Relaxed surfaces of Mn4N3 (I4/mmm)

Miller indices refer to the conventional cell with roughly a = 4.0 Å, c = 8.0 Å. A slab's termination, or an adsorbate's site, needn't be the most stable one. Unless it was free, the lattice is the bulk crystal's, which may come from another functional.

A (100) slab with N added as an adsorbate (Mn40N31, net moment 4 μB), relaxed in r2SCAN with the first 42 atoms held:
71
Lattice="-8.3415 0 0 -4.1708 -8.1394 0 0 0 22.6215" pbc="T T F"
Mn -8.342 -6.147 5.836
Mn -4.171 -6.147 5.836
Mn -8.342 -1.992 5.836
Mn -4.171 -1.992 5.836
Mn -6.256 0 5.829
Mn -2.085 0 5.829
N -10.427 -6.07 5.858
N -6.256 -6.07 5.858
Mn -6.256 -4.07 5.879
Mn -2.085 -4.07 5.879
N -6.256 -2.069 5.858
N -2.085 -2.069 5.858
N -4.171 0 5.979
N 0 0 5.979
Mn -10.427 -6.077 7.934
Mn -6.256 -6.077 7.934
Mn -6.256 -2.063 7.934
Mn -2.085 -2.063 7.934
N -8.342 -6.116 8.033
N -4.171 -6.116 8.033
Mn -8.342 -4.07 8
Mn -4.171 -4.07 8
N -8.342 -2.023 8.033
N -4.171 -2.023 8.033
Mn -4.171 0 7.989
Mn 0 0 7.989
N -6.256 -4.07 8.058
N -2.085 -4.07 8.058
N -10.427 -6.101 10.061
Mn -8.342 -6.123 10.061
N -6.256 -6.101 10.061
Mn -4.171 -6.123 10.061
Mn -6.256 -4.07 10.061
Mn -2.085 -4.07 10.061
Mn -8.342 -2.017 10.061
N -6.256 -2.038 10.061
Mn -4.171 -2.017 10.061
N -2.085 -2.038 10.061
Mn -6.256 0 10.061
N -4.171 0 10.061
Mn -2.085 0 10.061
N 0 0 10.061
Mn -4.171 -8.136 12.133
N -8.342 -6.119 12.099
N -4.171 -6.138 12.087
N -10.411 -4.071 12.054
Mn -8.341 -4.071 12.138
N -6.271 -4.071 12.054
N -8.342 -2.022 12.099
N -4.171 -2.005 12.087
Mn -4.171 -0.006 12.133
Mn -10.426 -6.082 12.185
Mn -6.257 -6.081 12.185
Mn -4.17 -4.071 12.154
Mn -6.257 -2.06 12.186
Mn -2.084 -2.06 12.185
N -4.171 -8.092 14.145
N -4.171 -0.051 14.145
Mn -8.342 -6.174 14.293
N -10.396 -6.109 14.259
N -6.288 -6.108 14.259
Mn -4.171 -6.055 14.336
Mn -6.218 -4.071 14.32
N -4.17 -4.072 14.328
Mn -2.123 -4.071 14.319
Mn -4.171 -2.089 14.336
Mn -8.342 -1.968 14.293
N -6.288 -2.034 14.259
N -2.055 -2.034 14.259
Mn -6.256 -0.002 14.289
Mn -2.086 -0.001 14.289

A (100) slab with O added as an adsorbate (Mn40N30O, net moment 4 μB), relaxed in r2SCAN with the first 42 atoms held:
71
Lattice="-8.3415 0 0 -4.1708 -8.1394 0 0 0 22.6215" pbc="T T F"
Mn -8.342 -6.147 5.836
Mn -4.171 -6.147 5.836
Mn -8.342 -1.992 5.836
Mn -4.171 -1.992 5.836
Mn -6.256 0 5.829
Mn -2.085 0 5.829
N -10.427 -6.07 5.858
N -6.256 -6.07 5.858
Mn -6.256 -4.07 5.879
Mn -2.085 -4.07 5.879
N -6.256 -2.069 5.858
N -2.085 -2.069 5.858
N -4.171 0 5.979
N 0 0 5.979
Mn -10.427 -6.077 7.934
Mn -6.256 -6.077 7.934
Mn -6.256 -2.063 7.934
Mn -2.085 -2.063 7.934
N -8.342 -6.116 8.033
N -4.171 -6.116 8.033
Mn -8.342 -4.07 8
Mn -4.171 -4.07 8
N -8.342 -2.023 8.033
N -4.171 -2.023 8.033
Mn -4.171 0 7.989
Mn 0 0 7.989
N -6.256 -4.07 8.058
N -2.085 -4.07 8.058
N -10.427 -6.101 10.061
Mn -8.342 -6.123 10.061
N -6.256 -6.101 10.061
Mn -4.171 -6.123 10.061
Mn -6.256 -4.07 10.061
Mn -2.085 -4.07 10.061
Mn -8.342 -2.017 10.061
N -6.256 -2.038 10.061
Mn -4.171 -2.017 10.061
N -2.085 -2.038 10.061
Mn -6.256 0 10.061
N -4.171 0 10.061
Mn -2.085 0 10.061
N 0 0 10.061
Mn -8.342 -8.133 12.13
N -8.342 -6.13 12.096
N -4.171 -6.123 12.101
Mn -8.341 -4.07 12.093
N -6.238 -4.07 12.065
Mn -4.171 -4.07 12.121
N -2.103 -4.07 12.066
N -8.342 -2.009 12.096
N -4.171 -2.016 12.102
Mn -8.342 -0.006 12.13
Mn -10.428 -6.081 12.191
Mn -6.255 -6.081 12.191
Mn -6.255 -2.059 12.191
Mn -2.087 -2.059 12.191
N -8.342 -8.092 14.146
N -8.342 -0.048 14.145
Mn -4.171 -6.177 14.29
N -10.456 -6.105 14.277
Mn -8.342 -6.117 14.333
N -6.227 -6.105 14.276
O -8.342 -4.07 14.333
Mn -6.203 -4.07 14.291
Mn -2.138 -4.07 14.291
Mn -8.342 -2.022 14.332
N -6.227 -2.034 14.276
Mn -4.171 -1.962 14.29
N -2.115 -2.034 14.277
Mn -6.257 0 14.297
Mn -2.086 0 14.297
